Relaxed structures: I4/mmm NbPd3(112) on P63/mmc Mg(0001)

4 cells of NbPd3(112) on 13 of Mg(0001), with [02-1] along [7-5-20]; the film is strained by +2.8% and +1.0% in the plane and −1.2% along its normal. The learned potential PET-MAD placed the film on the substrate, for up to three pairs of terminations. DFT then relaxed up to 6 Å on each side of the interface, with the rest of the substrate held and the rest of the film rigid, and the same atoms of each slab alone.

The interface (65 Mg, 24 Nb and 72 Pd atoms), relaxed in r2SCAN+rVV10:
161
Lattice="-3.1418 10.8834 0 -7.8544 -8.1625 0 0 0 38.4" pbc="T T F"
Mg -7.854 -4.534 7.271
Mg -4.713 -4.534 7.271
Mg -9.425 -1.814 7.271
Mg -6.283 -1.814 7.271
Mg -3.142 -1.814 7.271
Mg -7.854 0.907 7.271
Mg -4.713 0.907 7.271
Mg -1.571 0.907 7.271
Mg -9.425 3.628 7.271
Mg -6.283 3.628 7.271
Mg -3.142 3.628 7.271
Mg -4.713 6.349 7.271
Mg -3.142 9.07 7.271
Mg -7.853 -6.35 9.888
Mg -6.282 -3.629 9.888
Mg -7.853 -0.908 9.888
Mg -4.711 -0.908 9.888
Mg -1.57 -0.908 9.888
Mg -9.424 1.813 9.888
Mg -6.282 1.813 9.888
Mg -3.14 1.813 9.888
Mg -7.853 4.534 9.888
Mg -4.711 4.534 9.888
Mg -1.57 4.534 9.888
Mg -6.282 7.254 9.888
Mg -3.14 7.254 9.888
Mg -7.854 -4.535 12.485
Mg -4.713 -4.535 12.485
Mg -9.425 -1.814 12.485
Mg -6.284 -1.814 12.485
Mg -3.142 -1.814 12.485
Mg -7.854 0.907 12.485
Mg -4.713 0.907 12.485
Mg -1.571 0.907 12.485
Mg -9.425 3.628 12.485
Mg -6.284 3.628 12.485
Mg -3.142 3.628 12.485
Mg -4.713 6.349 12.485
Mg -3.142 9.069 12.485
Mg -6.293 -3.609 15.043
Mg -4.709 -0.954 15.014
Mg -3.122 1.788 15.038
Mg -4.72 4.499 15.011
Mg -6.29 7.267 15.043
Mg -7.824 -6.298 15.055
Mg -7.901 -0.888 15.07
Mg -1.589 -0.889 15.088
Mg -9.416 1.841 15.078
Mg -6.276 1.768 15.083
Mg -1.611 4.535 15.083
Mg -7.798 4.552 15.057
Mg -3.196 7.281 15.067
Mg -4.74 -4.423 17.635
Mg -6.334 -1.685 17.594
Mg -4.567 0.677 17.572
Mg -3.247 3.45 17.628
Mg -9.256 3.775 17.602
Mg -4.876 6.179 17.579
Mg -7.839 -4.28 17.672
Mg -9.62 -1.723 17.652
Mg -7.894 0.902 17.747
Mg -1.297 0.928 17.658
Mg -6.306 3.468 17.665
Mg -3.11 9.106 17.661
Mg -3.018 -1.914 17.755
Pd -6.395 7.239 19.83
Pd -8.632 -2.374 19.917
Pd -4.189 -0.941 19.875
Pd -6.792 -0.249 19.879
Pd -9.566 0.368 19.875
Pd -7.614 2.518 19.864
Pd -5.535 4.564 19.869
Pd -8.442 5.147 19.865
Pd -4.492 9.32 19.9
Pd -8.017 -5.224 19.994
Pd -2.318 1.164 19.954
Pd -2.836 3.912 20.039
Nb -6.006 -3.058 20.111
Nb -4.905 1.908 20.126
Nb -10.413 3.062 20.133
Nb -3.611 6.623 20.134
Nb -2.947 -2.144 22.111
Nb -8.39 -0.802 22.125
Nb -7.216 3.986 22.111
Pd -6.794 -6.228 22.217
Pd -4.849 -4.208 22.177
Pd -7.613 -3.553 22.208
Pd -5.684 -1.448 22.182
Pd -1.002 -0.071 22.198
Pd -3.762 0.57 22.21
Pd -6.465 1.269 22.18
Pd -9.172 1.93 22.178
Nb -1.76 2.604 22.177
Pd -4.468 3.378 22.221
Pd -2.481 5.406 22.229
Pd -5.261 6.061 22.181
Pd -3.298 8.149 22.203
Pd -4.491 -2.64 24.409
Pd -7.254 -1.954 24.414
Pd -2.546 -0.594 24.43
Pd -8.027 0.759 24.426
Pd -0.574 1.452 24.427
Pd -3.315 2.128 24.425
Pd -6.076 2.809 24.415
Pd -8.791 3.48 24.42
Pd -1.356 4.164 24.441
Pd -6.842 5.521 24.424
Pd -2.125 6.909 24.43
Pd -4.899 7.588 24.414
Nb -6.449 -4.678 24.468
Nb -5.29 0.094 24.465
Nb -4.096 4.883 24.473
Nb -2.92 9.63 24.463
Pd -8.04 -5.183 26.649
Pd -6.08 -3.142 26.649
Nb -8.829 -2.461 26.649
Pd -4.119 -1.101 26.65
Pd -6.862 -0.421 26.649
Pd -9.617 0.259 26.65
Nb -2.153 0.94 26.649
Pd -4.902 1.619 26.649
Nb -7.651 2.3 26.649
Pd -10.4 2.98 26.649
Pd -2.941 3.66 26.65
Pd -5.684 4.34 26.649
Pd -8.439 5.021 26.65
Pd -3.724 6.381 26.649
Nb -6.473 7.062 26.649
Pd -4.506 9.102 26.649
Pd -4.907 -4.32 28.871
Pd -7.665 -3.639 28.871
Pd -2.957 -2.302 28.883
Pd -8.455 -0.941 28.883
Pd -0.989 -0.238 28.871
Pd -3.729 0.441 28.871
Pd -6.487 1.122 28.871
Pd -9.227 1.801 28.871
Pd -1.778 2.46 28.883
Pd -7.276 3.82 28.883
Pd -2.551 5.202 28.871
Pd -5.309 5.884 28.871
Nb -6.873 -6.343 28.973
Nb -5.695 -1.581 28.973
Nb -4.517 3.18 28.973
Nb -3.338 7.942 28.973
Nb -2.573 -0.772 30.931
Nb -8.071 0.589 30.931
Nb -1.395 3.99 30.931
Nb -6.893 5.35 30.931
Pd -6.498 -4.83 31.144
Pd -4.522 -2.735 31.103
Pd -7.266 -2.055 31.102
Pd -5.319 -0.068 31.144
Pd -0.59 1.346 31.102
Pd -3.344 2.027 31.103
Pd -6.088 2.706 31.102
Pd -8.842 3.387 31.103
Pd -4.141 4.693 31.144
Pd -2.165 6.788 31.103
Pd -4.91 7.468 31.102
Pd -2.963 9.455 31.144

The strained slab of I4/mmm NbPd3(112) alone (24 Nb and 72 Pd atoms), relaxed in r2SCAN+rVV10:
96
Lattice="-3.1418 10.8834 0 -7.8544 -8.1625 0 0 0 25.6" pbc="T T F"
Pd -8.034 -5.079 7.236
Pd -8.787 -2.295 7.171
Pd -4.072 -1.005 7.236
Pd -6.856 -0.318 7.236
Pd -9.57 0.355 7.236
Pd -2.11 1.106 7.171
Pd -7.608 2.466 7.171
Pd -2.894 3.756 7.236
Pd -5.678 4.444 7.236
Pd -8.392 5.116 7.236
Pd -6.431 7.228 7.171
Pd -4.5 9.205 7.236
Nb -6.039 -2.988 7.397
Nb -4.861 1.773 7.398
Nb -10.359 3.133 7.397
Nb -3.683 6.534 7.398
Nb -2.921 -2.176 9.364
Nb -8.419 -0.815 9.364
Nb -1.743 2.586 9.364
Nb -7.241 3.946 9.364
Pd -6.84 -6.22 9.461
Pd -4.875 -4.18 9.464
Pd -7.626 -3.499 9.464
Pd -5.662 -1.459 9.461
Pd -0.95 -0.098 9.464
Pd -3.696 0.582 9.464
Pd -6.448 1.263 9.464
Pd -9.194 1.942 9.464
Pd -4.484 3.302 9.461
Pd -2.518 5.343 9.464
Pd -5.269 6.024 9.464
Pd -3.305 8.064 9.461
Nb -6.456 -4.676 11.723
Pd -4.484 -2.651 11.686
Pd -7.258 -1.964 11.686
Pd -2.534 -0.612 11.689
Nb -5.278 0.086 11.724
Pd -8.032 0.749 11.689
Pd -0.582 1.437 11.686
Pd -3.305 2.111 11.686
Pd -6.08 2.797 11.686
Pd -8.803 3.471 11.686
Pd -1.356 4.15 11.689
Nb -4.1 4.847 11.724
Pd -6.854 5.51 11.689
Pd -2.127 6.872 11.686
Pd -4.902 7.559 11.686
Nb -2.921 9.609 11.724
Pd -8.043 -5.203 13.909
Pd -6.083 -3.163 13.908
Nb -8.831 -2.482 13.908
Pd -4.121 -1.122 13.909
Pd -6.865 -0.442 13.909
Pd -9.619 0.239 13.909
Nb -2.155 0.919 13.908
Pd -4.905 1.599 13.908
Nb -7.653 2.279 13.908
Pd -10.403 2.959 13.908
Pd -2.943 3.64 13.909
Pd -5.686 4.32 13.909
Pd -8.441 5 13.909
Pd -3.726 6.36 13.908
Nb -6.475 7.041 13.908
Pd -4.508 9.081 13.909
Pd -4.909 -4.341 16.131
Pd -7.667 -3.66 16.131
Pd -2.959 -2.322 16.142
Pd -8.457 -0.962 16.142
Pd -0.991 -0.259 16.131
Pd -3.731 0.42 16.131
Pd -6.489 1.102 16.131
Pd -9.229 1.781 16.131
Pd -1.781 2.439 16.142
Pd -7.279 3.8 16.142
Pd -2.553 5.182 16.131
Pd -5.311 5.863 16.131
Nb -6.875 -6.363 16.232
Nb -5.697 -1.602 16.232
Nb -4.519 3.16 16.232
Nb -3.341 7.921 16.232
Nb -2.575 -0.792 18.191
Nb -8.073 0.568 18.191
Nb -1.397 3.969 18.191
Nb -6.895 5.33 18.191
Pd -6.5 -4.85 18.404
Pd -4.524 -2.755 18.362
Pd -7.269 -2.076 18.362
Pd -5.322 -0.089 18.404
Pd -0.592 1.325 18.362
Pd -3.346 2.006 18.362
Pd -6.09 2.686 18.362
Pd -8.844 3.366 18.362
Pd -4.144 4.673 18.404
Pd -2.168 6.767 18.362
Pd -4.912 7.447 18.362
Pd -2.965 9.434 18.404
